Relaxed structures from a DFT study of these cases:
- a 2-atom Al cluster on bare θ-TaN(0001), ending in Ta
- a single Al adatom on bare θ-TaN(0001), ending in Ta
- a 3-atom Al cluster on bare θ-TaN(0001), ending in Ta
- a 4-atom Al cluster on bare θ-TaN(0001), ending in Ta
- a 5-atom Al cluster on bare θ-TaN(0001), ending in Ta
- a 6-atom Al cluster on bare θ-TaN(0001), ending in Ta

They can include metastable forms and reference structures, such as a clean host or a free molecule. Learned potentials proposed many of the starting structures, and made any amorphous part.

A slab (Al4N36Ta48), relaxed in PBEsol with the first 36 atoms held:
88
Lattice="10.1499 0 0 -5.0749 8.79 0 0 0 27.1" pbc="T T F"
Ta 0 0 2
Ta 5.075 0 2
Ta 2.537 1.465 2
Ta 7.612 1.465 2
Ta 0 2.93 2
Ta 5.075 2.93 2
Ta -2.538 4.395 2
Ta 2.537 4.395 2
Ta 0 5.86 2
Ta 5.075 5.86 2
Ta -2.538 7.325 2
Ta 2.537 7.325 2
N 3.383 0 3.44
N 8.458 0 3.44
N 0.846 1.465 3.44
N 5.921 1.465 3.44
N -1.692 2.93 3.44
N 3.383 2.93 3.44
N 0.846 4.395 3.44
N 5.921 4.395 3.44
N -1.692 5.86 3.44
N 3.383 5.86 3.44
N -4.229 7.325 3.44
N 0.846 7.325 3.44
Ta 0 0 4.88
Ta 5.075 0 4.88
Ta 2.537 1.465 4.88
Ta 7.612 1.465 4.88
Ta 0 2.93 4.88
Ta 5.075 2.93 4.88
Ta -2.538 4.395 4.88
Ta 2.537 4.395 4.88
Ta 0 5.86 4.88
Ta 5.075 5.86 4.88
Ta -2.538 7.325 4.88
Ta 2.537 7.325 4.88
N 3.383 0 6.317
N 8.457 0.001 6.317
N 0.845 1.466 6.317
N 5.921 1.466 6.318
N -1.692 2.931 6.32
N 3.384 2.93 6.317
N 0.845 4.395 6.318
N 5.922 4.395 6.32
N -1.692 5.859 6.32
N 3.384 5.86 6.317
N -4.229 7.324 6.318
N 0.846 7.324 6.317
Ta 5.075 0.001 7.755
Ta 2.537 1.465 7.754
Ta 7.613 1.464 7.759
Ta 0 2.929 7.759
Ta 5.074 2.93 7.759
Ta -2.538 4.395 7.761
Ta 2.536 4.395 7.755
Ta 0 5.861 7.759
Ta 5.074 5.86 7.759
Ta -2.537 7.326 7.759
Ta 2.538 7.325 7.754
Ta -5.075 8.789 7.755
N 3.389 0.01 9.163
N 0.852 1.456 9.163
N 5.914 1.454 9.17
N -1.687 2.922 9.172
N 3.372 2.93 9.164
N 0.859 4.396 9.17
N 5.911 4.395 9.172
N -1.687 5.869 9.172
N 3.372 5.861 9.164
N -4.236 7.336 9.17
N 0.852 7.334 9.164
N 3.388 8.78 9.164
Ta -0.008 0.014 10.623
Ta 7.62 1.448 10.615
Ta 2.537 1.465 10.622
Ta 0.011 2.914 10.614
Ta 5.056 2.928 10.614
Ta -2.538 4.395 10.645
Ta 2.553 4.395 10.623
Ta 0.01 5.876 10.616
Ta 5.056 5.862 10.615
Ta -2.529 7.343 10.614
Ta 2.538 7.325 10.623
Ta -0.008 8.777 10.623
Al 6.764 2.932 12.841
Al -0.843 4.386 12.842
Al -3.373 5.866 12.841
Al -2.536 4.396 14.742

A slab (Al4N36Ta48, net moment 4 μB), relaxed in r2SCAN+rVV10 with the first 36 atoms held:
88
Lattice="10.1499 0 0 -5.0749 8.79 0 0 0 27.1" pbc="T T F"
Ta 0 0 2
Ta 5.075 0 2
Ta 2.537 1.465 2
Ta 7.612 1.465 2
Ta 0 2.93 2
Ta 5.075 2.93 2
Ta -2.538 4.395 2
Ta 2.537 4.395 2
Ta 0 5.86 2
Ta 5.075 5.86 2
Ta -2.538 7.325 2
Ta 2.537 7.325 2
N 3.383 0 3.44
N 8.458 0 3.44
N 0.846 1.465 3.44
N 5.921 1.465 3.44
N -1.692 2.93 3.44
N 3.383 2.93 3.44
N 0.846 4.395 3.44
N 5.921 4.395 3.44
N -1.692 5.86 3.44
N 3.383 5.86 3.44
N -4.229 7.325 3.44
N 0.846 7.325 3.44
Ta 0 0 4.88
Ta 5.075 0 4.88
Ta 2.537 1.465 4.88
Ta 7.612 1.465 4.88
Ta 0 2.93 4.88
Ta 5.075 2.93 4.88
Ta -2.538 4.395 4.88
Ta 2.537 4.395 4.88
Ta 0 5.86 4.88
Ta 5.075 5.86 4.88
Ta -2.538 7.325 4.88
Ta 2.537 7.325 4.88
N 3.383 0 6.322
N 8.458 0 6.324
N 0.844 1.464 6.323
N 5.92 1.467 6.325
N 3.386 2.928 6.323
N 8.457 2.929 6.321
N 0.844 4.395 6.319
N 5.92 4.392 6.323
N -1.692 5.861 6.323
N 3.384 5.861 6.319
N -4.228 7.327 6.323
N 0.847 7.326 6.323
Ta -0.001 0 7.773
Ta 5.077 0.002 7.77
Ta 2.536 1.465 7.767
Ta 7.611 1.463 7.771
Ta -0.003 2.928 7.763
Ta 5.076 2.929 7.779
Ta -2.537 4.393 7.767
Ta 2.535 4.395 7.758
Ta 0 5.863 7.768
Ta 5.075 5.861 7.762
Ta -2.533 7.33 7.771
Ta 2.539 7.325 7.771
N 3.392 0.015 9.181
N 8.453 0.002 9.199
N 0.84 1.468 9.19
N 5.921 1.457 9.196
N 3.372 2.917 9.183
N 8.464 2.912 9.172
N 0.824 4.387 9.163
N 5.919 4.383 9.18
N -1.685 5.876 9.183
N 3.374 5.858 9.179
N -4.219 7.339 9.174
N 0.858 7.339 9.187
Ta 2.519 1.473 10.649
Ta -0.013 2.936 10.649
Ta -2.51 4.375 10.629
Ta 2.501 4.375 10.595
Ta 0.026 5.863 10.648
Ta 5.09 5.864 10.595
Ta 0.008 0.003 10.668
Ta 7.598 1.447 10.659
Ta 5.046 2.902 10.713
Ta 2.545 7.334 10.666
Ta -2.509 7.368 10.672
Ta 0.012 8.784 10.654
Al 3.998 4.691 12.764
Al -1.738 5.757 12.809
Al 6.399 3.937 12.945
Al 6.05 6.788 12.881

A slab (Al4N36Ta48), relaxed in RPBE with the first 36 atoms held:
88
Lattice="10.1499 0 0 -5.0749 8.79 0 0 0 27.1" pbc="T T F"
Ta 0 0 2
Ta 5.075 0 2
Ta 2.537 1.465 2
Ta 7.612 1.465 2
Ta 0 2.93 2
Ta 5.075 2.93 2
Ta -2.538 4.395 2
Ta 2.537 4.395 2
Ta 0 5.86 2
Ta 5.075 5.86 2
Ta -2.538 7.325 2
Ta 2.537 7.325 2
N 3.383 0 3.44
N 8.458 0 3.44
N 0.846 1.465 3.44
N 5.921 1.465 3.44
N -1.692 2.93 3.44
N 3.383 2.93 3.44
N 0.846 4.395 3.44
N 5.921 4.395 3.44
N -1.692 5.86 3.44
N 3.383 5.86 3.44
N -4.229 7.325 3.44
N 0.846 7.325 3.44
Ta 0 0 4.88
Ta 5.075 0 4.88
Ta 2.537 1.465 4.88
Ta 7.612 1.465 4.88
Ta 0 2.93 4.88
Ta 5.075 2.93 4.88
Ta -2.538 4.395 4.88
Ta 2.537 4.395 4.88
Ta 0 5.86 4.88
Ta 5.075 5.86 4.88
Ta -2.538 7.325 4.88
Ta 2.537 7.325 4.88
N 3.384 0 6.345
N 8.458 0 6.347
N 0.844 1.464 6.345
N 5.92 1.466 6.348
N 3.385 2.929 6.345
N 8.456 2.93 6.344
N 0.844 4.396 6.342
N 5.92 4.393 6.345
N -1.691 5.861 6.346
N 3.384 5.861 6.342
N -4.228 7.327 6.345
N 0.847 7.326 6.347
Ta 5.077 0.002 7.814
Ta 10.149 0 7.815
Ta 2.537 1.465 7.81
Ta 7.611 1.463 7.814
Ta -0.003 2.928 7.806
Ta 5.076 2.929 7.821
Ta -2.537 4.394 7.811
Ta 2.535 4.395 7.802
Ta -0.001 5.863 7.814
Ta 5.075 5.861 7.806
Ta -2.533 7.329 7.815
Ta 2.539 7.325 7.816
N 3.391 0.015 9.249
N 3.374 2.918 9.25
N 8.462 2.915 9.241
N 0.824 4.39 9.232
N 5.921 4.384 9.243
N 3.378 5.859 9.247
N -4.219 7.337 9.239
N 8.453 0.002 9.265
N 0.841 1.469 9.255
N 5.921 1.458 9.263
N -1.686 5.874 9.25
N 0.857 7.337 9.259
Ta 0.008 0.003 10.746
Ta 7.598 1.446 10.74
Ta 2.521 1.476 10.732
Ta -0.016 2.934 10.73
Ta -2.515 4.375 10.722
Ta 2.501 4.375 10.681
Ta 0.017 5.865 10.745
Ta 5.096 5.86 10.685
Ta 0.014 8.787 10.738
Ta 5.047 2.909 10.792
Ta 2.55 7.331 10.756
Ta -2.513 7.368 10.755
Al 3.927 4.748 12.914
Al -1.779 5.789 12.957
Al 5.991 6.911 13.003
Al 6.364 3.986 13.102

A slab (Al4N36Ta48, net moment 5.5 μB), relaxed in r2SCAN+rVV10 with the first 36 atoms held:
88
Lattice="10.1499 0 0 -5.0749 8.79 0 0 0 27.1" pbc="T T F"
Ta 0 0 2
Ta 5.075 0 2
Ta 2.537 1.465 2
Ta 7.612 1.465 2
Ta 0 2.93 2
Ta 5.075 2.93 2
Ta -2.538 4.395 2
Ta 2.537 4.395 2
Ta 0 5.86 2
Ta 5.075 5.86 2
Ta -2.538 7.325 2
Ta 2.537 7.325 2
N 3.383 0 3.44
N 8.458 0 3.44
N 0.846 1.465 3.44
N 5.921 1.465 3.44
N -1.692 2.93 3.44
N 3.383 2.93 3.44
N 0.846 4.395 3.44
N 5.921 4.395 3.44
N -1.692 5.86 3.44
N 3.383 5.86 3.44
N -4.229 7.325 3.44
N 0.846 7.325 3.44
Ta 0 0 4.88
Ta 5.075 0 4.88
Ta 2.537 1.465 4.88
Ta 7.612 1.465 4.88
Ta 0 2.93 4.88
Ta 5.075 2.93 4.88
Ta -2.538 4.395 4.88
Ta 2.537 4.395 4.88
Ta 0 5.86 4.88
Ta 5.075 5.86 4.88
Ta -2.538 7.325 4.88
Ta 2.537 7.325 4.88
N 0.848 1.465 6.319
N 5.918 1.465 6.327
N 3.386 2.928 6.324
N 8.457 2.929 6.319
N 0.845 4.397 6.319
N 5.918 4.394 6.324
N -1.691 5.864 6.323
N 3.384 5.863 6.324
N -4.227 7.323 6.324
N 0.847 7.327 6.327
N -1.691 8.788 6.327
N 3.38 8.789 6.323
Ta -0.001 0 7.759
Ta 5.075 0 7.777
Ta 2.541 1.463 7.769
Ta 7.608 1.463 7.768
Ta 0 2.93 7.755
Ta 5.075 2.928 7.778
Ta -2.538 4.395 7.76
Ta 2.538 4.395 7.76
Ta 0 5.865 7.768
Ta 5.075 5.86 7.769
Ta -2.536 7.326 7.778
Ta 2.536 7.326 7.778
N 8.437 0.006 9.187
N 0.856 1.485 9.159
N 5.917 1.467 9.203
N -1.68 2.912 9.16
N 3.388 2.908 9.188
N 0.824 4.394 9.16
N 5.92 4.385 9.187
N -1.675 5.875 9.187
N 3.374 5.866 9.187
N -4.22 7.33 9.187
N 0.849 7.327 9.203
N -1.692 8.786 9.203
Ta 0.006 0.037 10.586
Ta 0 2.93 10.643
Ta -2.509 4.371 10.587
Ta 2.502 4.382 10.588
Ta 5.075 0 10.663
Ta 2.527 1.444 10.663
Ta 7.599 1.484 10.662
Ta 5.071 2.94 10.696
Ta 0.023 5.862 10.663
Ta 5.074 5.861 10.657
Ta -2.544 7.317 10.695
Ta 2.548 7.323 10.696
Al 3.695 4.903 12.874
Al 6.599 5.151 12.873
Al 4.936 7.539 12.874
Al 5.076 5.863 14.757

A slab (Al4N36Ta48), relaxed in RPBE with the first 36 atoms held:
88
Lattice="10.1499 0 0 -5.0749 8.79 0 0 0 27.1" pbc="T T F"
Ta 0 0 2
Ta 5.075 0 2
Ta 2.537 1.465 2
Ta 7.612 1.465 2
Ta 0 2.93 2
Ta 5.075 2.93 2
Ta -2.538 4.395 2
Ta 2.537 4.395 2
Ta 0 5.86 2
Ta 5.075 5.86 2
Ta -2.538 7.325 2
Ta 2.537 7.325 2
N 3.383 0 3.44
N 8.458 0 3.44
N 0.846 1.465 3.44
N 5.921 1.465 3.44
N -1.692 2.93 3.44
N 3.383 2.93 3.44
N 0.846 4.395 3.44
N 5.921 4.395 3.44
N -1.692 5.86 3.44
N 3.383 5.86 3.44
N -4.229 7.325 3.44
N 0.846 7.325 3.44
Ta 0 0 4.88
Ta 5.075 0 4.88
Ta 2.537 1.465 4.88
Ta 7.612 1.465 4.88
Ta 0 2.93 4.88
Ta 5.075 2.93 4.88
Ta -2.538 4.395 4.88
Ta 2.537 4.395 4.88
Ta 0 5.86 4.88
Ta 5.075 5.86 4.88
Ta -2.538 7.325 4.88
Ta 2.537 7.325 4.88
N 0.847 1.464 6.341
N 5.918 1.465 6.348
N 3.385 2.928 6.345
N 8.456 2.929 6.341
N 0.846 4.396 6.341
N 5.918 4.395 6.346
N -1.691 5.863 6.345
N 3.384 5.862 6.346
N -4.228 7.323 6.346
N 0.847 7.327 6.348
N -1.691 8.788 6.348
N 3.38 8.789 6.345
Ta 0 -0.001 7.804
Ta 5.075 0 7.821
Ta 2.541 1.462 7.81
Ta 7.608 1.463 7.81
Ta 0 2.93 7.798
Ta 5.075 2.929 7.822
Ta -2.538 4.396 7.804
Ta 2.538 4.395 7.804
Ta 0 5.864 7.811
Ta 5.075 5.86 7.816
Ta -2.537 7.326 7.822
Ta 2.536 7.325 7.821
N 8.437 0.007 9.249
N 0.854 1.483 9.227
N -1.681 2.914 9.226
N 0.827 4.394 9.227
N 5.917 1.467 9.269
N 3.387 2.907 9.251
N 5.918 4.386 9.255
N -1.675 5.875 9.251
N 3.376 5.867 9.255
N -4.22 7.328 9.256
N 0.849 7.327 9.269
N -1.692 8.786 9.269
Ta 0 0.036 10.676
Ta 5.075 0 10.746
Ta 2.53 1.448 10.741
Ta 7.602 1.48 10.742
Ta -0.001 2.93 10.724
Ta -2.508 4.377 10.674
Ta 2.507 4.378 10.677
Ta 0.02 5.862 10.744
Ta 5.065 2.939 10.783
Ta 5.074 5.86 10.754
Ta -2.54 7.312 10.783
Ta 2.549 7.33 10.781
Al 3.623 4.982 13.018
Al 6.57 5.048 13.015
Al 5.055 7.555 13.015
Al 5.08 5.86 14.945

A slab (Al5N36Ta48), relaxed in PBEsol with the first 36 atoms held:
89
Lattice="10.1499 0 0 -5.0749 8.79 0 0 0 27.1" pbc="T T F"
Ta 0 0 2
Ta 5.075 0 2
Ta 2.537 1.465 2
Ta 7.612 1.465 2
Ta 0 2.93 2
Ta 5.075 2.93 2
Ta -2.538 4.395 2
Ta 2.537 4.395 2
Ta 0 5.86 2
Ta 5.075 5.86 2
Ta -2.538 7.325 2
Ta 2.537 7.325 2
N 3.383 0 3.44
N 8.458 0 3.44
N 0.846 1.465 3.44
N 5.921 1.465 3.44
N -1.692 2.93 3.44
N 3.383 2.93 3.44
N 0.846 4.395 3.44
N 5.921 4.395 3.44
N -1.692 5.86 3.44
N 3.383 5.86 3.44
N -4.229 7.325 3.44
N 0.846 7.325 3.44
Ta 0 0 4.88
Ta 5.075 0 4.88
Ta 2.537 1.465 4.88
Ta 7.612 1.465 4.88
Ta 0 2.93 4.88
Ta 5.075 2.93 4.88
Ta -2.538 4.395 4.88
Ta 2.537 4.395 4.88
Ta 0 5.86 4.88
Ta 5.075 5.86 4.88
Ta -2.538 7.325 4.88
Ta 2.537 7.325 4.88
N 3.382 0.001 6.315
N 0.846 1.464 6.318
N 5.922 1.467 6.314
N -1.691 2.929 6.315
N 3.382 2.93 6.32
N 0.846 4.395 6.317
N 5.919 4.395 6.315
N -1.691 5.862 6.316
N 3.382 5.86 6.318
N -4.229 7.325 6.317
N 0.847 7.324 6.315
N 3.384 8.789 6.32
Ta -0.001 8.789 7.746
Ta 2.532 1.466 7.762
Ta 7.618 1.466 7.756
Ta 0 2.93 7.754
Ta 5.073 2.935 7.756
Ta -2.537 4.397 7.75
Ta 2.536 4.393 7.764
Ta 0.001 5.861 7.757
Ta 5.074 5.86 7.754
Ta -2.537 7.327 7.757
Ta 2.54 7.321 7.762
Ta 5.073 8.788 7.764
N 5.928 1.478 9.136
N 3.377 0.002 9.161
N 0.829 1.468 9.166
N -1.677 2.949 9.156
N 3.375 2.93 9.178
N 0.835 4.386 9.169
N 5.929 4.417 9.157
N 3.395 5.847 9.166
N -1.695 5.855 9.162
N 0.85 7.321 9.161
N 5.918 7.311 9.169
N 3.387 8.783 9.178
Ta 5.099 0.043 10.552
Ta 2.496 1.454 10.641
Ta 7.625 1.51 10.623
Ta 0.003 2.928 10.62
Ta 5.107 2.963 10.623
Ta -2.525 4.418 10.608
Ta 2.511 4.383 10.637
Ta -0.009 5.845 10.62
Ta 5.071 5.861 10.621
Ta -2.547 7.31 10.62
Ta 2.549 7.284 10.64
Ta 5.078 8.761 10.637
Al 8.271 0.083 12.81
Al 3.573 0.176 12.831
Al 3.549 2.81 12.81
Al 0.903 7.577 12.83
Al 6.011 1.621 12.858

A slab (Al5N36Ta48), relaxed in PBEsol with the first 36 atoms held:
89
Lattice="10.1499 0 0 -5.0749 8.79 0 0 0 27.1" pbc="T T F"
Ta 0 0 2
Ta 5.075 0 2
Ta 2.537 1.465 2
Ta 7.612 1.465 2
Ta 0 2.93 2
Ta 5.075 2.93 2
Ta -2.538 4.395 2
Ta 2.537 4.395 2
Ta 0 5.86 2
Ta 5.075 5.86 2
Ta -2.538 7.325 2
Ta 2.537 7.325 2
N 3.383 0 3.44
N 8.458 0 3.44
N 0.846 1.465 3.44
N 5.921 1.465 3.44
N -1.692 2.93 3.44
N 3.383 2.93 3.44
N 0.846 4.395 3.44
N 5.921 4.395 3.44
N -1.692 5.86 3.44
N 3.383 5.86 3.44
N -4.229 7.325 3.44
N 0.846 7.325 3.44
Ta 0 0 4.88
Ta 5.075 0 4.88
Ta 2.537 1.465 4.88
Ta 7.612 1.465 4.88
Ta 0 2.93 4.88
Ta 5.075 2.93 4.88
Ta -2.538 4.395 4.88
Ta 2.537 4.395 4.88
Ta 0 5.86 4.88
Ta 5.075 5.86 4.88
Ta -2.538 7.325 4.88
Ta 2.537 7.325 4.88
N 8.458 0 6.317
N 0.846 1.464 6.315
N 5.921 1.463 6.316
N 3.38 2.93 6.314
N 8.456 2.93 6.316
N 0.846 4.396 6.315
N 5.92 4.397 6.316
N -1.692 5.86 6.318
N 3.384 5.861 6.32
N -4.228 7.324 6.318
N 0.847 7.326 6.318
N -1.691 8.789 6.32
Ta 5.076 2.93 7.746
Ta 0 -0.001 7.754
Ta 2.534 1.461 7.756
Ta 7.611 1.464 7.757
Ta -0.003 2.93 7.75
Ta 2.534 4.399 7.756
Ta 7.61 4.396 7.757
Ta 0 5.861 7.754
Ta 5.077 5.865 7.762
Ta -2.535 7.325 7.764
Ta 2.54 7.325 7.764
Ta 0.002 8.785 7.762
N 3.368 2.93 9.136
N 8.471 0.004 9.169
N 0.822 1.462 9.156
N 5.922 1.459 9.161
N -1.686 2.93 9.163
N 0.822 4.398 9.156
N 5.922 4.401 9.161
N -1.679 5.856 9.169
N 3.387 5.867 9.178
N -4.224 7.341 9.166
N 0.851 7.308 9.166
N -1.688 8.783 9.178
Ta 2.491 1.475 10.622
Ta 7.63 1.466 10.62
Ta -0.025 2.93 10.608
Ta 5.024 2.93 10.553
Ta -2.521 4.395 10.621
Ta 2.492 4.385 10.621
Ta 0.002 5.864 10.621
Ta 5.105 5.891 10.64
Ta -2.513 7.309 10.638
Ta 2.562 7.342 10.637
Ta -5.073 8.786 10.621
Ta 0.03 8.759 10.639
Al 3.413 0.213 12.813
Al 5.689 1.543 12.831
Al 5.678 4.32 12.831
Al 3.405 5.655 12.812
Al 3.204 2.931 12.861

A slab (Al5N36Ta48, net moment 4 μB), relaxed in r2SCAN+rVV10 with the first 36 atoms held:
89
Lattice="10.1499 0 0 -5.0749 8.79 0 0 0 27.1" pbc="T T F"
Ta 0 0 2
Ta 5.075 0 2
Ta 2.537 1.465 2
Ta 7.612 1.465 2
Ta 0 2.93 2
Ta 5.075 2.93 2
Ta -2.538 4.395 2
Ta 2.537 4.395 2
Ta 0 5.86 2
Ta 5.075 5.86 2
Ta -2.538 7.325 2
Ta 2.537 7.325 2
N 3.383 0 3.44
N 8.458 0 3.44
N 0.846 1.465 3.44
N 5.921 1.465 3.44
N -1.692 2.93 3.44
N 3.383 2.93 3.44
N 0.846 4.395 3.44
N 5.921 4.395 3.44
N -1.692 5.86 3.44
N 3.383 5.86 3.44
N -4.229 7.325 3.44
N 0.846 7.325 3.44
Ta 0 0 4.88
Ta 5.075 0 4.88
Ta 2.537 1.465 4.88
Ta 7.612 1.465 4.88
Ta 0 2.93 4.88
Ta 5.075 2.93 4.88
Ta -2.538 4.395 4.88
Ta 2.537 4.395 4.88
Ta 0 5.86 4.88
Ta 5.075 5.86 4.88
Ta -2.538 7.325 4.88
Ta 2.537 7.325 4.88
N 3.382 0.001 6.322
N 8.458 -0.001 6.326
N 0.846 1.464 6.324
N 5.922 1.467 6.321
N -1.691 2.929 6.321
N 3.382 2.93 6.326
N 0.846 4.395 6.323
N 5.919 4.395 6.321
N -1.691 5.861 6.322
N 3.382 5.86 6.324
N -4.229 7.325 6.323
N 0.847 7.324 6.322
Ta 2.533 1.466 7.775
Ta 7.617 1.465 7.769
Ta 0 2.929 7.764
Ta 5.073 2.934 7.769
Ta -2.537 4.397 7.761
Ta 2.536 4.392 7.775
Ta 0.001 5.862 7.767
Ta 5.074 5.86 7.764
Ta -2.537 7.327 7.767
Ta 2.54 7.321 7.775
Ta -0.001 8.789 7.759
Ta 5.073 8.788 7.775
N 3.377 0.002 9.18
N 0.829 1.469 9.182
N 5.927 1.476 9.156
N -1.678 2.948 9.172
N 3.374 2.931 9.198
N 0.835 4.387 9.185
N 5.929 4.416 9.172
N 3.394 5.848 9.181
N -1.695 5.855 9.18
N 0.85 7.32 9.18
N 5.919 7.312 9.185
N 3.388 8.783 9.198
Ta 5.099 0.042 10.581
Ta 0.002 2.928 10.647
Ta -2.525 4.417 10.635
Ta -0.011 5.844 10.647
Ta 5.072 5.861 10.646
Ta -2.546 7.308 10.647
Ta 2.489 1.454 10.674
Ta 7.627 1.512 10.655
Ta 5.108 2.966 10.655
Ta 2.51 4.385 10.661
Ta 2.552 7.278 10.674
Ta 5.08 8.761 10.662
Al 8.255 0.092 12.848
Al 3.564 2.8 12.848
Al 3.59 0.194 12.869
Al 6.013 1.626 12.899
Al 0.91 7.601 12.869

A slab (Al5N36Ta48), relaxed in RPBE with the first 36 atoms held:
89
Lattice="10.1499 0 0 -5.0749 8.79 0 0 0 27.1" pbc="T T F"
Ta 0 0 2
Ta 5.075 0 2
Ta 2.537 1.465 2
Ta 7.612 1.465 2
Ta 0 2.93 2
Ta 5.075 2.93 2
Ta -2.538 4.395 2
Ta 2.537 4.395 2
Ta 0 5.86 2
Ta 5.075 5.86 2
Ta -2.538 7.325 2
Ta 2.537 7.325 2
N 3.383 0 3.44
N 8.458 0 3.44
N 0.846 1.465 3.44
N 5.921 1.465 3.44
N -1.692 2.93 3.44
N 3.383 2.93 3.44
N 0.846 4.395 3.44
N 5.921 4.395 3.44
N -1.692 5.86 3.44
N 3.383 5.86 3.44
N -4.229 7.325 3.44
N 0.846 7.325 3.44
Ta 0 0 4.88
Ta 5.075 0 4.88
Ta 2.537 1.465 4.88
Ta 7.612 1.465 4.88
Ta 0 2.93 4.88
Ta 5.075 2.93 4.88
Ta -2.538 4.395 4.88
Ta 2.537 4.395 4.88
Ta 0 5.86 4.88
Ta 5.075 5.86 4.88
Ta -2.538 7.325 4.88
Ta 2.537 7.325 4.88
N 3.382 0.001 6.344
N 0.847 1.464 6.346
N 5.922 1.467 6.344
N -1.692 2.929 6.344
N 3.382 2.93 6.349
N 0.846 4.396 6.345
N 5.919 4.395 6.344
N -1.691 5.861 6.344
N 3.381 5.86 6.346
N -4.229 7.325 6.345
N 0.847 7.325 6.344
N 3.383 8.789 6.349
Ta 2.533 1.466 7.819
Ta 7.617 1.465 7.812
Ta 0.001 2.929 7.809
Ta 5.072 2.934 7.813
Ta -2.537 4.396 7.805
Ta 2.536 4.393 7.818
Ta 0.001 5.861 7.811
Ta 5.074 5.86 7.809
Ta -2.537 7.327 7.811
Ta 2.54 7.322 7.819
Ta -0.001 8.789 7.803
Ta 5.074 8.788 7.818
N 3.377 0.001 9.245
N 5.926 1.476 9.223
N -1.678 2.946 9.241
N 5.928 4.415 9.241
N -1.695 5.854 9.246
N 0.849 7.321 9.245
N 0.83 1.468 9.251
N 3.374 2.933 9.262
N 0.836 4.387 9.253
N 3.393 5.848 9.251
N 5.918 7.313 9.253
N 3.39 8.783 9.262
Ta 5.098 0.041 10.672
Ta 7.625 1.506 10.741
Ta 0.003 2.927 10.731
Ta 5.103 2.962 10.741
Ta -2.526 4.416 10.718
Ta -0.009 5.846 10.731
Ta 5.071 5.861 10.73
Ta -2.545 7.31 10.732
Ta 2.499 1.455 10.76
Ta 2.511 4.383 10.751
Ta 2.547 7.287 10.759
Ta 5.077 8.761 10.751
Al 8.284 0.09 12.987
Al 3.571 0.18 13.009
Al 6.022 1.64 13.036
Al 3.548 2.825 12.987
Al 0.908 7.577 13.009

A slab (Al6N36Ta48), relaxed in PBEsol with the first 36 atoms held:
90
Lattice="10.1499 0 0 -5.0749 8.79 0 0 0 27.1" pbc="T T F"
Ta 0 0 2
Ta 5.075 0 2
Ta 2.537 1.465 2
Ta 7.612 1.465 2
Ta 0 2.93 2
Ta 5.075 2.93 2
Ta -2.538 4.395 2
Ta 2.537 4.395 2
Ta 0 5.86 2
Ta 5.075 5.86 2
Ta -2.538 7.325 2
Ta 2.537 7.325 2
N 3.383 0 3.44
N 8.458 0 3.44
N 0.846 1.465 3.44
N 5.921 1.465 3.44
N -1.692 2.93 3.44
N 3.383 2.93 3.44
N 0.846 4.395 3.44
N 5.921 4.395 3.44
N -1.692 5.86 3.44
N 3.383 5.86 3.44
N -4.229 7.325 3.44
N 0.846 7.325 3.44
Ta 0 0 4.88
Ta 5.075 0 4.88
Ta 2.537 1.465 4.88
Ta 7.612 1.465 4.88
Ta 0 2.93 4.88
Ta 5.075 2.93 4.88
Ta -2.538 4.395 4.88
Ta 2.537 4.395 4.88
Ta 0 5.86 4.88
Ta 5.075 5.86 4.88
Ta -2.538 7.325 4.88
Ta 2.537 7.325 4.88
N 3.384 0.002 6.318
N 0.845 1.466 6.315
N 5.921 1.464 6.314
N 3.382 2.93 6.314
N 8.456 2.93 6.318
N 0.845 4.394 6.315
N 5.921 4.396 6.314
N -1.692 5.861 6.316
N 3.384 5.858 6.318
N -4.228 7.325 6.316
N 0.847 7.325 6.315
N 3.383 8.789 6.315
Ta 0 0 7.753
Ta 2.533 1.466 7.758
Ta 7.614 1.462 7.758
Ta -0.006 2.93 7.76
Ta 5.075 2.93 7.751
Ta -2.536 4.399 7.758
Ta 2.534 4.395 7.758
Ta 0 5.86 7.753
Ta 5.077 5.863 7.758
Ta -2.535 7.33 7.761
Ta 2.541 7.32 7.76
Ta 0.002 8.787 7.758
N 3.385 0.004 9.178
N 0.821 1.459 9.159
N 5.923 1.46 9.156
N 3.378 2.93 9.156
N 8.454 2.93 9.177
N 0.82 4.401 9.16
N 5.923 4.4 9.156
N -1.674 5.879 9.16
N 3.385 5.857 9.177
N 0.853 7.3 9.159
N -4.222 7.35 9.16
N 3.401 8.771 9.16
Ta 0 0 10.624
Ta 7.622 1.411 10.623
Ta 2.485 1.484 10.623
Ta -0.024 2.93 10.632
Ta 5.075 2.93 10.563
Ta -2.528 4.449 10.624
Ta 2.486 4.376 10.623
Ta 0 5.86 10.624
Ta 5.117 5.895 10.624
Ta -2.526 7.345 10.633
Ta 2.549 7.304 10.632
Ta 0.042 8.755 10.623
Al 3.534 0.261 12.799
Al 5.907 1.49 12.843
Al 3.411 2.93 12.843
Al 8.157 2.93 12.799
Al 5.906 4.37 12.844
Al 3.533 5.599 12.799
